Relaxed point defects in Bi4P2Te3 (P-3m1)

Each is one defect in a periodic cell, named by the atoms that it adds and removes. Nearby atoms may have rearranged, and its site needn't be the most stable one. Unless it was free, the lattice is the bulk crystal's, which may come from another functional.

One P vacancy (Bi28P13Te21, charge +3), relaxed in r2SCAN+rVV10:
62
Lattice="8.4797 7.3436 0 -2.1199 11.0155 0 0 0 17.4235" pbc="T T T"
Te 2.132 3.691 -0.001
Te 6.346 11.014 -0.002
Bi -0.011 2.445 2.124
Bi 6.363 6.091 2.137
Bi 6.322 13.443 2.126
Bi 2.116 13.479 2.127
Bi 2.075 6.07 2.201
Bi 4.282 9.777 2.196
Bi -0.038 9.85 2.203
P 0.031 4.892 3.582
P 4.247 4.881 3.577
P 2.129 8.563 3.575
P 6.375 8.552 3.577
P 0.009 12.235 3.592
P 4.262 12.236 3.556
P 6.365 15.913 3.57
Bi 0.005 0.011 5.433
Bi 2.122 3.712 5.446
Bi 0.004 7.367 5.404
Bi 4.24 7.366 5.404
Bi 2.103 11.025 5.418
Bi 6.339 11.013 5.449
Bi 4.238 14.696 5.424
Te 0.025 2.45 7.19
Te 2.162 6.134 7.182
Te 6.375 6.115 7.191
Te 0.036 9.789 7.196
Te 4.263 9.787 7.193
Te 2.172 13.452 7.201
Te 6.407 13.477 7.188
Te -0.013 4.915 10.184
Te 2.073 8.573 10.223
Te 6.313 8.558 10.177
Te -0.009 12.238 10.176
Te 4.158 4.842 10.286
Te 4.247 12.242 10.256
Te 6.297 15.96 10.268
Bi 6.331 11.034 11.919
Bi 2.137 3.657 11.999
Bi 0.032 7.29 12.037
Bi 4.239 7.4 12.024
Bi 2.067 10.982 12.024
Bi 6.358 18.326 11.959
Bi 4.227 14.679 12.132
P 2.085 6.122 13.808
P 6.321 6.12 13.823
P -0.013 9.835 13.811
P 4.238 9.778 13.804
P 2.132 13.447 13.839
P 6.37 13.498 13.826
Bi 2.116 8.582 15.171
Bi 4.233 4.849 15.261
Bi 4.298 12.265 15.259
Bi 6.33 15.964 15.253
Bi 0.002 5.073 15.403
Bi 6.215 8.502 15.39
Bi 0.123 12.164 15.436
Te 0.023 7.314 17.305
Te 4.27 7.391 17.288
Te 2.095 11.013 17.309
Te -2.114 11.007 17.411
Te 4.25 14.684 17.388

One P vacancy (Bi28P13Te21, charge -3), loosely relaxed in r2SCAN+rVV10:
62
Lattice="8.4797 7.3436 0 -2.1199 11.0155 0 0 0 17.4235" pbc="T T T"
Te 0.005 7.314 0.024
Te 8.467 7.377 0.041
Te 4.254 14.731 0.035
Te 2.089 3.72 0.068
Te 4.183 7.342 0.11
Te 2.169 11.021 0.104
Te 6.367 11.058 0.073
Bi -0.005 2.445 2.142
Bi 0.003 9.697 2.068
Bi 4.311 9.876 2.1
Bi 2.015 13.51 2.083
Bi 6.342 13.457 2.143
Bi 2.118 6.126 2.165
Bi 6.344 6.126 2.159
P -0.018 4.907 3.613
P 4.251 4.921 3.623
P 2.109 8.571 3.626
P 6.392 8.575 3.624
P 0.021 12.283 3.605
P 4.277 12.253 3.632
P 6.367 15.925 3.605
Bi 0.039 7.378 5.344
Bi 2.118 11.035 5.346
Bi -0.005 0.029 5.367
Bi 2.102 3.654 5.363
Bi 4.229 7.377 5.389
Bi 6.341 11.078 5.382
Bi 4.254 14.707 5.38
Te 0.051 2.461 7.19
Te 2.145 6.147 7.169
Te 6.418 6.133 7.181
Te 0.036 9.806 7.169
Te 4.261 9.814 7.197
Te 2.132 13.491 7.162
Te 6.393 13.486 7.195
Te -0.02 4.982 10.249
Te 4.27 5.024 10.186
Te 6.374 8.634 10.199
Te 4.1 12.352 10.208
Te 2.054 8.609 10.295
Te -0.047 12.274 10.28
Te 6.355 16.016 10.346
Bi 2.206 3.743 11.949
Bi 6.287 11.034 11.918
Bi 2.102 11.04 12.05
Bi -0.035 7.347 12.111
Bi 4.163 7.299 12.11
Bi 4.345 14.712 12.127
Bi 8.414 7.578 12.177
P 2.227 6.208 13.797
P 6.27 13.539 13.805
P 6.35 6.159 13.876
P 0.006 9.833 13.884
P 4.222 9.874 13.858
P 2.106 13.506 13.885
Bi -0.008 3.015 14.164
Bi 4.198 4.956 15.301
Bi 2.12 8.567 15.271
Bi 6.28 8.576 15.348
Bi 0.084 12.249 15.343
Bi 4.278 12.3 15.275
Bi 6.369 15.888 15.305

One P vacancy (Bi28P13Te21, charge +1), relaxed in r2SCAN+rVV10:
62
Lattice="8.4797 7.3436 0 -2.1199 11.0155 0 0 0 17.4235" pbc="T T T"
Te 6.357 11 0
Bi -0.029 2.432 2.12
Bi 6.362 6.102 2.133
Bi -0.033 9.81 2.138
Bi 4.212 9.8 2.108
Bi 2.112 13.446 2.117
Bi 6.355 13.455 2.127
Bi 2.123 6.106 2.162
P 0.038 4.896 3.543
P 4.27 12.239 3.542
P 4.266 4.873 3.58
P 6.37 8.545 3.552
P 2.11 8.565 3.562
P 0.019 12.21 3.58
P 6.377 15.903 3.578
Bi 2.136 3.701 5.401
Bi 0.003 7.361 5.374
Bi 4.243 7.365 5.376
Bi 8.469 7.366 5.404
Bi 2.102 11.032 5.388
Bi 6.353 11.024 5.395
Bi 4.251 14.701 5.395
Te 0.044 2.459 7.177
Te 2.166 6.126 7.167
Te 6.379 6.114 7.182
Te 0.032 9.783 7.168
Te 4.28 9.785 7.159
Te 6.412 13.447 7.175
Te 2.169 13.462 7.18
Te 2.075 8.571 10.242
Te 6.33 8.567 10.232
Te -0.019 4.903 10.257
Te 4.187 4.862 10.271
Te -0.04 12.249 10.252
Te 4.215 12.245 10.266
Te 6.311 15.942 10.281
Bi 4.247 7.376 12.033
Bi 2.068 10.999 12.044
Bi 6.327 11.029 12.005
Bi 2.138 3.659 12.091
Bi 0.017 7.309 12.064
Bi 4.232 14.687 12.09
Bi 6.349 18.32 12.07
P 2.087 6.135 13.843
P 6.338 6.123 13.844
P -0.025 9.844 13.846
P 4.242 9.78 13.839
P 6.359 13.471 13.845
P 2.104 13.453 13.851
Bi 4.23 4.872 15.288
Bi 0.01 4.956 15.319
Bi 2.122 8.599 15.267
Bi 6.323 8.571 15.31
Bi 4.263 12.247 15.293
Bi -0.035 12.288 15.282
Bi 6.348 15.943 15.288
Te 0.026 7.281 17.333
Te 4.287 7.382 17.321
Te 2.13 3.68 17.41
Te -2.11 11.017 17.401
Te 2.08 11.025 17.372
Te 4.244 14.677 17.397

One P vacancy (Bi28P13Te21, charge -2, atomic moments summing to 0.6 μB), relaxed in r2SCAN+rVV10:
62
Lattice="8.4797 7.3436 0 -2.1199 11.0155 0 0 0 17.4235" pbc="T T T"
Te -0.008 0.038 0.014
Te 2.114 3.735 0.04
Te 0.016 7.319 0.008
Te 6.382 11.056 0.026
Te 4.256 14.738 0.018
Te 4.2 7.359 0.088
Te 2.165 11.038 0.085
Bi 0.004 2.436 2.136
Bi -0.004 9.691 2.052
Bi 4.303 9.856 2.085
Bi 6.346 13.45 2.135
Bi 2.024 13.499 2.087
Bi 2.129 6.145 2.158
Bi 6.344 6.117 2.156
P -0.008 4.903 3.597
P 4.259 4.925 3.61
P 2.123 8.588 3.601
P 6.401 8.58 3.599
P 0.024 12.284 3.599
P 4.282 12.263 3.611
P 6.377 15.923 3.593
Bi 0.033 7.367 5.338
Bi -0.003 0.017 5.371
Bi 2.104 3.645 5.358
Bi 4.228 7.362 5.393
Bi 2.128 11.028 5.357
Bi 6.349 11.059 5.367
Bi 4.25 14.69 5.372
Te 0.052 2.466 7.188
Te 2.146 6.149 7.162
Te 6.41 6.13 7.187
Te 0.039 9.804 7.166
Te 4.268 9.809 7.195
Te 2.152 13.489 7.167
Te 6.408 13.484 7.179
Te 4.214 4.979 10.212
Te 6.381 8.64 10.199
Te 4.155 12.339 10.227
Te -0.029 4.995 10.266
Te 2.037 8.608 10.294
Te -0.035 12.291 10.276
Te 6.338 16.006 10.336
Bi 2.167 3.732 12.021
Bi 6.298 11.023 11.985
Bi 4.155 7.308 12.092
Bi 8.397 7.392 12.083
Bi 2.086 11.034 12.055
Bi -0.008 7.318 12.153
Bi 4.297 14.668 12.17
P 2.223 6.225 13.803
P 6.264 13.531 13.809
P 6.36 6.158 13.854
P 0 9.856 13.884
P 4.22 9.88 13.859
P 2.1 13.524 13.883
Bi -0.018 3.285 14.375
Bi 4.206 4.944 15.302
Bi 2.109 8.58 15.292
Bi 6.284 8.585 15.297
Bi 4.274 12.288 15.297
Bi 6.365 15.896 15.315
Bi 0.04 12.271 15.354

One Te vacancy (Bi28P14Te20, charge +2), loosely relaxed in r2SCAN+rVV10:
62
Lattice="8.4797 7.3436 0 -2.1199 11.0155 0 0 0 17.4235" pbc="T T T"
Te 2.092 3.663 0.047
Te 4.234 7.332 0.029
Te -0.001 7.359 0.019
Te 2.13 10.998 0.016
Te 4.246 14.696 0.026
Te 8.46 7.364 0.073
Te 6.352 11.031 0.055
Bi 6.435 6.202 2.038
Bi 6.368 13.373 2.035
Bi 2.034 13.476 2.038
Bi 2.066 6.148 2.113
Bi 4.209 9.718 2.129
Bi 0.061 9.805 2.121
Bi -0.004 2.443 2.198
P 4.135 4.789 3.645
P -0.001 4.923 3.594
P 2.128 8.549 3.605
P 6.357 8.555 3.583
P 0.039 12.24 3.57
P 4.341 12.197 3.623
P 6.386 16.036 3.649
Bi 2.26 3.756 5.288
Bi 6.228 11.128 5.262
Bi 6.365 18.192 5.291
Bi 0.034 7.305 5.421
Bi 4.272 7.411 5.418
Bi 2.065 11.021 5.41
Bi 4.237 14.692 5.382
Te 2.176 6.104 7.184
Te 6.403 6.126 7.177
Te 0.012 9.8 7.195
Te 4.279 9.813 7.176
Te 6.398 13.446 7.181
Te 2.145 13.472 7.183
Te -0.044 4.861 10.232
Te 4.201 4.897 10.247
Te 2.086 8.569 10.222
Te 6.344 8.584 10.231
Te -0.066 12.262 10.217
Te 6.326 15.918 10.243
Te 4.214 12.238 10.251
Bi 2.116 3.659 12.028
Bi 0.005 7.326 12.006
Bi 4.24 7.331 12.022
Bi -2.115 11.013 12.024
Bi 2.111 10.989 12.007
Bi 6.368 10.996 12.036
Bi 4.246 14.667 11.998
P 2.108 13.47 13.844
P -0.006 2.453 13.874
P 2.108 6.112 13.857
P 6.33 6.137 13.858
P -0.01 9.799 13.851
P 4.219 9.808 13.855
P 6.344 13.488 13.851
Bi 0.049 12.264 15.245
Bi -0.01 4.923 15.273
Bi 4.237 4.893 15.29
Bi 6.359 8.535 15.265
Bi 2.125 8.585 15.278
Bi 4.261 12.257 15.291
Bi 6.362 15.921 15.293

One Bi vacancy (Bi27P14Te21, charge -3), relaxed in r2SCAN+rVV10:
62
Lattice="8.4797 7.3436 0 -2.1199 11.0155 0 0 0 17.4235" pbc="T T T"
Bi 2.057 6.08 2.148
Bi 6.36 6.154 2.144
Bi 4.262 9.736 2.136
Bi -0.011 9.834 2.141
Bi 2.094 13.447 2.137
Bi 6.394 13.441 2.135
P 4.276 12.241 3.535
P 6.366 15.921 3.542
P 4.241 4.867 3.553
P 0.012 5.015 3.635
P 6.259 8.515 3.616
P 2.12 8.563 3.551
P 0.083 12.205 3.594
Bi 0.051 7.236 5.339
Bi 4.332 7.433 5.318
Bi -2.072 11.047 5.323
Bi 6.344 10.997 5.321
Bi 2.001 11.054 5.29
Bi 2.103 3.7 5.357
Bi 4.237 14.692 5.359
Te 0.01 2.445 7.121
Te 6.436 6.115 7.128
Te 6.374 13.441 7.134
Te 2.155 13.48 7.133
Te 2.121 6.062 7.201
Te 4.317 9.787 7.159
Te 0.018 9.858 7.167
Te 2.075 8.582 10.246
Te -0.042 4.896 10.259
Te 4.222 4.891 10.26
Te 6.332 8.557 10.267
Te -0.039 12.259 10.263
Te 4.205 12.251 10.269
Te 6.321 15.909 10.274
Bi 2.146 3.645 12.081
Bi 0.003 7.332 12.071
Bi 4.247 7.329 12.068
Bi 8.446 7.328 12.097
Bi 2.109 11.009 12.066
Bi 6.372 11.044 12.077
Bi 4.241 14.675 12.112
P -0.007 2.45 13.844
P 2.104 6.133 13.84
P 6.353 6.134 13.838
P -0.004 9.802 13.832
P 4.228 9.792 13.832
P 6.35 13.447 13.84
P 2.1 13.476 13.842
Bi 0 4.909 15.314
Bi 2.139 8.589 15.287
Bi 6.364 8.573 15.302
Bi 0.014 12.256 15.309
Bi 4.162 4.837 15.366
Bi 4.357 12.212 15.384
Bi 6.357 16.025 15.37
Te -0.004 0.049 17.402
Te 2.084 3.638 17.407
Te 0.011 7.341 17.388
Te 4.243 7.35 17.391
Te 2.115 11.009 17.388
Te 6.428 10.981 17.407
Te 4.249 14.69 17.382

One interstitial P atom (Bi28P15Te21, charge +1), loosely relaxed in r2SCAN+rVV10:
64
Lattice="8.4797 7.3436 0 -2.1199 11.0155 0 0 0 17.4235" pbc="T T T"
Te 6.371 11.005 0.01
Te 2.109 3.697 0.108
Te 4.1 7.295 0.087
Te -0.042 7.499 0.1
Te 2.214 11.042 0.074
Bi 6.34 6.105 2.141
Bi -0.03 2.455 2.164
Bi 2.088 6.092 2.212
Bi -0.02 9.815 2.218
Bi 4.245 9.757 2.204
Bi 6.338 13.448 2.162
Bi 2.106 13.464 2.178
P -0.043 4.906 3.624
P 4.253 4.934 3.613
P 6.354 8.541 3.619
P 2.116 8.601 3.639
P 4.247 12.238 3.615
P 0.002 12.3 3.636
P 6.358 15.923 3.613
Bi -0.002 0.015 5.418
Bi 2.095 3.684 5.431
Bi -0.019 7.353 5.429
Bi 4.229 7.356 5.434
Bi 2.109 11.028 5.409
Bi 6.325 11.024 5.396
Bi 4.24 14.699 5.414
Te 0.008 2.47 7.198
Te 2.127 6.143 7.211
Te 6.402 6.124 7.202
Te 0.021 9.814 7.208
Te 4.244 9.817 7.206
Te 6.376 13.436 7.187
Te 2.128 13.503 7.194
Te 4.435 5.012 10.058
Te 6.28 8.561 10.128
Te 4.067 12.249 10.147
Te 6.426 15.65 10.068
Te 2.084 8.533 10.228
Te -0.039 12.228 10.162
Te 0.007 4.818 10.278
Bi 2.345 3.68 11.839
Bi 6.372 18.194 11.808
Bi 6.225 11.023 11.916
Bi 0.031 7.251 12.042
Bi 4.272 7.318 11.999
Bi 2.095 10.951 12.016
Bi 4.308 14.66 11.953
P 7.726 9.253 13.42
P 6.283 6.083 13.846
P -0.055 9.844 13.821
P 4.135 9.804 13.815
P 2.228 13.446 13.822
P 6.373 13.467 13.809
P 2.129 6.202 13.861
P 0.879 2.994 14.058
Bi 4.252 4.853 15.279
Bi 2.08 8.592 15.26
Bi 4.296 12.25 15.256
Bi 6.321 15.948 15.291
Bi 6.127 8.472 15.44
Bi 0.248 12.155 15.412
Bi 0.024 5.113 15.491
Te -0.008 0.083 17.348
Te 4.231 14.707 17.408

One interstitial P atom (Bi28P15Te21, charge +3), loosely relaxed in r2SCAN+rVV10:
64
Lattice="8.4797 7.3436 0 -2.1199 11.0155 0 0 0 17.4235" pbc="T T T"
Te 2.127 3.692 0.006
Te -0.011 7.334 0.043
Te 4.231 7.362 0.005
Bi -0.013 2.447 2.116
Bi 2.11 6.113 2.144
Bi 6.347 6.089 2.121
Bi 0 9.784 2.11
Bi 4.182 9.758 2.104
Bi 6.4 13.45 2.097
Bi 2.112 13.5 2.089
P 6.364 8.55 3.547
P 0.002 12.244 3.538
P 6.372 15.901 3.531
P 0.01 4.921 3.593
P 4.247 4.851 3.593
P 2.164 8.56 3.593
P 4.235 12.245 3.626
Bi 0.012 0.031 5.167
Bi 4.271 14.64 5.34
Bi 2.205 3.694 5.383
Bi -0.048 7.246 5.398
Bi 4.182 7.437 5.368
Bi 6.275 10.997 5.359
Bi 2.149 11.111 5.355
Te 0.045 2.38 7.138
Te 6.465 6.149 7.145
Te 2.154 6.121 7.171
Te -0.041 9.822 7.176
Te 4.226 9.802 7.186
Te 6.382 13.404 7.183
Te 2.181 13.487 7.193
P -2.09 10.956 8.728
Te 4.173 4.884 10.237
Te -0.027 4.961 10.241
Te 6.399 8.542 10.25
Te 2.138 8.567 10.233
Te -0.111 12.215 10.276
Te 4.198 12.248 10.253
Te 6.32 15.993 10.277
Bi 2.161 10.929 12.047
Bi 6.399 11.112 12.015
Bi 2.085 3.742 12.092
Bi 4.235 7.279 12.056
Bi 0.105 7.363 12.073
Bi 4.12 14.661 12.059
Bi 8.461 7.328 12.267
P 2.105 6.117 13.793
P 4.191 9.804 13.829
P 6.346 13.448 13.825
P 2.12 13.526 13.824
P -0.019 2.465 13.888
P 6.356 6.123 13.883
P -0.006 9.815 13.875
Bi -0.041 4.923 15.325
Bi 4.249 4.87 15.341
Bi 2.177 8.616 15.32
Bi 6.354 8.585 15.315
Bi -0.006 12.272 15.315
Bi 4.254 12.254 15.278
Bi 6.37 15.91 15.299
Te 0.004 0.005 17.416
Te 2.127 11.004 17.414
Te 6.362 11.029 17.385
Te 4.23 14.677 17.407

One interstitial P atom (Bi28P15Te21, charge -1), relaxed in r2SCAN+rVV10:
64
Lattice="8.4797 7.3436 0 -2.1199 11.0155 0 0 0 17.4235" pbc="T T T"
Te 0.016 0.082 0.007
Te 2.24 10.962 0.127
Te 6.345 11.023 0.112
Te 4.146 7.279 0.166
Te -0.034 7.476 0.154
Bi -0.03 2.431 2.145
Bi 6.338 6.102 2.142
Bi 2.071 6.082 2.178
Bi -0.004 9.811 2.197
Bi 4.218 9.769 2.179
Bi 2.116 13.441 2.164
Bi 6.343 13.436 2.169
P -0.035 4.905 3.636
P 4.263 4.906 3.616
P 6.411 8.52 3.613
P 2.111 8.551 3.643
P 4.231 12.249 3.628
P 0.032 12.298 3.619
P 6.383 15.908 3.633
Bi 2.095 3.667 5.407
Bi 4.218 7.335 5.413
Bi 8.46 7.327 5.363
Bi -0.031 7.354 5.392
Bi 2.096 11.023 5.421
Bi 6.353 11.006 5.399
Bi 4.224 14.693 5.394
Te 0.021 2.427 7.201
Te 2.142 6.125 7.215
Te 6.434 6.132 7.197
Te 0.018 9.793 7.218
Te 4.253 9.795 7.207
Te 6.377 13.412 7.202
Te 2.127 13.497 7.206
Te 4.404 5.045 10.047
Te 0.018 12.192 10.081
Te 4.032 12.308 10.082
Te 6.42 15.691 10.057
Te 0.023 4.847 10.199
Te 2.099 8.55 10.226
Te 6.321 8.609 10.241
Bi 2.257 3.694 11.859
Bi 6.249 11.108 11.925
Bi 4.26 14.712 11.899
Bi 6.37 18.236 11.866
Bi 0 7.281 12.014
Bi 4.246 7.334 12.029
Bi 2.107 10.996 11.967
P 0.807 1.982 13.4
P 2.107 6.08 13.82
P 6.369 6.16 13.805
P 0.039 9.719 13.833
P 2.232 13.457 13.842
P 4.144 9.767 13.855
P 6.343 13.599 13.851
P 7.61 10.3 14.161
Bi 2.091 8.541 15.248
Bi 4.268 4.854 15.281
Bi 4.283 12.274 15.271
Bi 6.347 15.981 15.275
Bi 0.222 12.13 15.361
Bi -0.03 5.136 15.457
Bi 6.138 8.473 15.462
Te 2.112 3.675 17.393
Te 4.257 14.693 17.415

One interstitial Te atom (Bi28P14Te22, charge -2), relaxed in r2SCAN+rVV10:
64
Lattice="8.4797 7.3436 0 -2.1199 11.0155 0 0 0 17.4235" pbc="T T T"
Te 4.228 14.628 0.074
Te -0.761 12.003 1.963
Bi 2.187 6.034 2.125
Bi 0.064 9.163 2.07
Bi 6.375 6.118 2.193
Bi 4.213 9.764 2.211
Bi 6.309 13.429 2.174
Bi 2.217 13.498 2.208
Bi 7.645 10.325 2.424
P 4.31 4.92 3.603
P 4.23 12.267 3.645
P 6.353 15.825 3.599
P 2.223 8.522 3.651
P 0.145 5.17 3.777
P 6.21 8.472 3.765
P 0.187 12.524 4.199
Bi 0.091 0.151 5.432
Bi 2.094 3.867 5.537
Bi 0.005 7.421 5.54
Bi 2.099 11.033 5.456
Bi 4.23 14.741 5.464
Bi 4.218 7.362 5.588
Bi 6.262 11.051 5.611
Te 0.003 2.516 7.303
Te 6.453 6.133 7.276
Te -0.009 9.913 7.315
Te 2.176 13.504 7.264
Te 6.375 13.531 7.294
Te 2.103 6.289 7.438
Te 4.268 9.778 7.366
Te 4.25 4.861 10.135
Te 6.384 8.515 10.126
Te 0.001 4.859 10.161
Te 2.074 8.593 10.196
Te 0 12.243 10.159
Te 4.208 12.22 10.157
Te 6.346 15.84 10.17
Bi 6.369 10.963 11.936
Bi 6.342 18.294 11.944
Bi 2.186 3.602 11.989
Bi -0.009 7.242 11.999
Bi 4.24 7.259 11.951
Bi 2.136 10.969 11.984
Bi 4.236 14.628 12.022
P 6.383 13.351 13.649
P 0.014 2.369 13.712
P 2.199 6.123 13.719
P 6.375 6.084 13.66
P 4.181 9.819 13.716
P 0.016 9.761 13.761
P 2.082 13.509 13.781
Bi 0.009 4.798 15.114
Bi 6.348 8.526 15.137
Bi 6.383 15.858 15.059
Bi 4.198 4.898 15.244
Bi 2.174 8.572 15.219
Bi -0.017 12.195 15.222
Bi 4.236 12.188 15.2
Te 6.21 18.168 17.031
Te 6.389 10.989 17.062
Te 2.156 3.755 17.249
Te -0.026 7.162 17.236
Te 2.203 10.993 17.296
Te 4.28 7.381 17.404

One interstitial Bi atom (Bi29P14Te21, charge +5), relaxed in r2SCAN+rVV10:
64
Lattice="8.4797 7.3436 0 -2.1199 11.0155 0 0 0 17.4235" pbc="T T T"
Te 2.116 3.631 0.013
Te 0.007 7.314 0.015
Te 4.269 7.316 0.021
Te 2.11 10.966 0.044
Te 4.218 14.663 0.002
Te -2.091 10.983 0.082
Te 6.372 10.966 0.092
Bi 6.314 13.546 1.887
Bi 2.167 6.22 1.951
Bi 6.41 6.231 1.961
Bi 4.189 9.814 2.037
Bi 2.036 13.49 2.047
Bi -0.007 2.436 2.063
Bi 0.068 9.833 2.104
P 4.232 12.236 3.428
P 4.137 4.838 3.571
P 0.063 4.93 3.55
P 2.164 8.542 3.574
P 6.413 8.506 3.558
P 0.064 12.181 3.603
P 6.361 15.942 3.567
Bi 6.34 11.296 5.036
Bi 2.136 3.941 5.102
Bi 2.188 11.082 5.122
Bi 4.314 14.801 5.129
Bi -0.02 7.36 5.2
Bi 8.247 7.33 5.259
Bi 4.216 7.355 5.42
Te 6.348 13.495 7.049
Te 6.335 5.977 7.121
Te 2.081 6.125 7.17
Te 0.347 9.736 7.239
Te 4.533 9.765 7.234
Te 2.602 13.252 7.243
Te 7.462 9.602 7.319
Bi -0.169 12.592 7.712
Te -0.032 4.894 10.222
Te 4.223 4.901 10.232
Te 6.349 15.893 10.202
Te 2.157 8.523 10.259
Te 4.285 12.168 10.272
Te 6.282 8.48 10.373
Te -0.034 12.223 10.561
Bi 0.003 7.379 11.988
Bi 6.438 11.003 12.044
Bi 4.26 14.652 11.958
Bi 2.12 3.863 12.052
Bi 4.206 7.304 12.11
Bi 2.307 10.899 12.116
Bi 6.192 18.206 12.139
P 2.135 13.441 13.848
P 0.015 2.415 13.868
P 2.059 6.09 13.906
P 6.365 6.086 13.915
P 0.022 9.764 13.861
P 4.24 9.761 13.895
P 6.348 13.448 13.867
Bi 0.056 12.267 15.201
Bi -0.026 4.902 15.301
Bi 4.177 4.875 15.295
Bi 2.123 8.617 15.301
Bi 6.441 8.578 15.281
Bi 4.264 12.29 15.267
Bi 6.385 15.889 15.284

One interstitial Bi atom (Bi29P14Te21, charge +3), relaxed in r2SCAN+rVV10:
64
Lattice="8.4797 7.3436 0 -2.1199 11.0155 0 0 0 17.4235" pbc="T T T"
Te -0.001 0 -0.001
Te 2.122 3.689 0.004
Te 0.001 7.335 0.02
Te 4.239 7.35 0.005
Bi -0.018 2.441 2.1
Bi 2.108 6.115 2.101
Bi 6.366 6.096 2.097
Bi -0.004 9.788 2.094
Bi 4.171 9.75 2.063
Bi 6.405 13.439 2.06
Bi 2.115 13.507 2.051
P 0.015 4.893 3.542
P 4.257 4.867 3.542
P 2.137 8.566 3.546
P 6.363 8.551 3.523
P -0.002 12.23 3.521
P 4.25 12.236 3.531
P 6.379 15.908 3.522
Bi 0.011 0.023 5.108
Bi 2.253 3.734 5.301
Bi -0.045 7.208 5.322
Bi 4.155 7.454 5.307
Bi 6.255 11.021 5.281
Bi 2.164 11.103 5.276
Bi 4.262 14.598 5.264
Te 0.048 2.543 7.026
Te 6.312 6.064 7.017
Te 0.105 9.731 7.037
Te 2.162 6.122 7.129
Te 4.245 9.808 7.139
Te 6.373 13.416 7.139
Te 2.173 13.463 7.141
Bi 0 -0.001 8.714
Te -0.014 4.949 10.284
Te 4.183 4.9 10.28
Te 2.112 8.557 10.279
Te 4.196 12.245 10.291
Te 6.253 8.637 10.384
Te 0.044 12.302 10.406
Te 6.308 15.819 10.398
Bi 0.102 7.347 12.144
Bi 4.196 7.264 12.147
Bi 2.202 10.915 12.115
Bi 6.402 11.16 12.101
Bi 4.102 14.634 12.125
Bi 2.096 3.772 12.163
Bi 6.347 18.345 12.318
P -0.022 2.454 13.9
P 2.107 6.129 13.894
P 6.36 6.133 13.902
P -0.007 9.814 13.9
P 4.22 9.798 13.877
P 2.1 13.499 13.882
P 6.342 13.471 13.883
Bi 6.362 8.579 15.329
Bi -0.009 12.271 15.328
Bi 4.249 12.252 15.323
Bi 6.376 15.923 15.323
Bi -0.046 4.928 15.364
Bi 4.244 4.86 15.373
Bi 2.186 8.619 15.359
Te 2.116 11.015 17.418
Te 6.358 11.026 17.403
Te 4.236 14.676 17.419

One interstitial Bi atom (Bi29P14Te21, charge +4, atomic moments summing to 0.6 μB), loosely relaxed in r2SCAN+rVV10:
64
Lattice="8.4797 7.3436 0 -2.1199 11.0155 0 0 0 17.4235" pbc="T T T"
Te 2.091 3.627 0.008
Te -0.018 7.306 0.013
Te 4.244 7.306 0.001
Te 2.119 10.974 0.013
Te 6.354 10.971 0.042
Te 4.21 14.647 0.012
Te -2.111 10.987 0.054
Bi 6.343 13.509 1.932
Bi 2.152 6.182 1.984
Bi 6.423 6.221 1.971
Bi 0.014 2.409 2.109
Bi 4.238 9.796 2.056
Bi 0.096 9.85 2.083
Bi 2.047 13.473 2.073
P 4.168 4.83 3.546
P 6.384 8.508 3.539
P 4.226 12.203 3.472
P 6.396 15.927 3.506
P 0.062 4.904 3.557
P 2.161 8.543 3.553
P -0.002 12.195 3.574
Bi 2.214 3.918 5.14
Bi 6.308 11.234 5.104
Bi 4.387 14.83 5.095
Bi 0.044 7.291 5.155
Bi 2.222 11.035 5.226
Bi 8.356 7.322 5.27
Bi 4.254 7.393 5.383
Te 6.407 13.504 7.035
Te 6.362 5.997 7.094
Te 2.126 6.121 7.132
Te 4.355 9.799 7.102
Te 2.567 13.435 7.114
Te 0.09 9.743 7.151
Te 7.731 9.609 7.275
Bi -0.114 12.597 7.884
Te -0.027 4.892 10.22
Te 4.205 4.897 10.236
Te 2.127 8.553 10.249
Te 6.315 15.904 10.222
Te 6.275 8.491 10.338
Te 4.247 12.176 10.278
Te -0.071 12.205 10.692
Bi 0.003 7.391 11.989
Bi 6.432 11.005 12.031
Bi 4.24 14.644 11.978
Bi 2.129 3.886 12.099
Bi 4.213 7.326 12.1
Bi 2.314 10.9 12.144
Bi 8.27 7.184 12.186
P 2.126 13.439 13.844
P 6.34 13.457 13.845
P -0.004 2.416 13.86
P 2.06 6.106 13.908
P 6.321 6.08 13.92
P -0.007 9.759 13.859
P 4.234 9.754 13.897
Bi 0.052 12.264 15.199
Bi -0.032 4.906 15.292
Bi 4.18 4.877 15.315
Bi 2.123 8.62 15.314
Bi 6.424 8.578 15.306
Bi 4.279 12.297 15.276
Bi 6.375 15.881 15.291

Te in place of one P atom (Bi28P13Te22, charge +1), loosely relaxed in r2SCAN+rVV10:
63
Lattice="8.4797 7.3436 0 -2.1199 11.0155 0 0 0 17.4235" pbc="T T T"
Te 0.005 0.011 0.003
Te 2.116 3.681 0.005
Te 4.195 7.31 0.022
Te 0.002 7.412 0.023
Te 2.184 10.997 0.02
Te 6.361 11.013 0.001
Bi -0.014 2.441 2.131
Bi 6.349 6.1 2.141
Bi 2.115 13.464 2.14
Bi 6.335 13.455 2.14
Bi 2.072 6.084 2.188
Bi -0.009 9.825 2.186
Bi 4.261 9.764 2.185
P -0.003 4.883 3.595
P 4.245 4.893 3.59
P 6.384 8.549 3.593
P 2.134 8.566 3.598
P 4.256 12.231 3.585
P 0.021 12.254 3.596
P 6.378 15.908 3.582
Bi 0.004 0.014 5.392
Bi 2.106 3.691 5.404
Bi -0.012 7.358 5.399
Bi 4.233 7.354 5.397
Bi 2.114 11.026 5.398
Bi 6.345 11.015 5.406
Bi 4.235 14.698 5.392
Te 0.028 2.44 7.185
Te 2.148 6.122 7.184
Te 6.405 6.125 7.169
Te 0.036 9.791 7.188
Te 4.265 9.787 7.192
Te 2.145 13.477 7.174
Te 6.385 13.451 7.177
Te -0.016 4.899 10.203
Te 4.279 4.953 10.179
Te 2.082 8.57 10.236
Te 6.326 8.573 10.21
Te -0.035 12.232 10.219
Te 4.126 12.271 10.191
Te 6.346 15.836 10.183
Bi 2.226 3.71 11.907
Bi 6.261 11.065 11.913
Bi 6.348 18.23 11.927
Bi 0.019 7.292 12.024
Bi 4.251 7.365 12.023
Bi 2.079 10.986 12.03
Bi 4.242 14.676 12.03
Te -0.002 2.455 13.82
P 2.105 6.139 13.83
P 6.325 6.119 13.829
P 0.001 9.803 13.833
P 4.224 9.8 13.821
P 2.131 13.456 13.832
P 6.35 13.504 13.827
Bi 2.123 8.578 15.237
Bi 4.236 4.862 15.274
Bi 4.278 12.263 15.269
Bi 6.341 15.945 15.28
Bi 0.007 5.107 15.434
Bi 6.184 8.471 15.437
Bi 0.175 12.146 15.432
Te 4.249 14.692 17.407
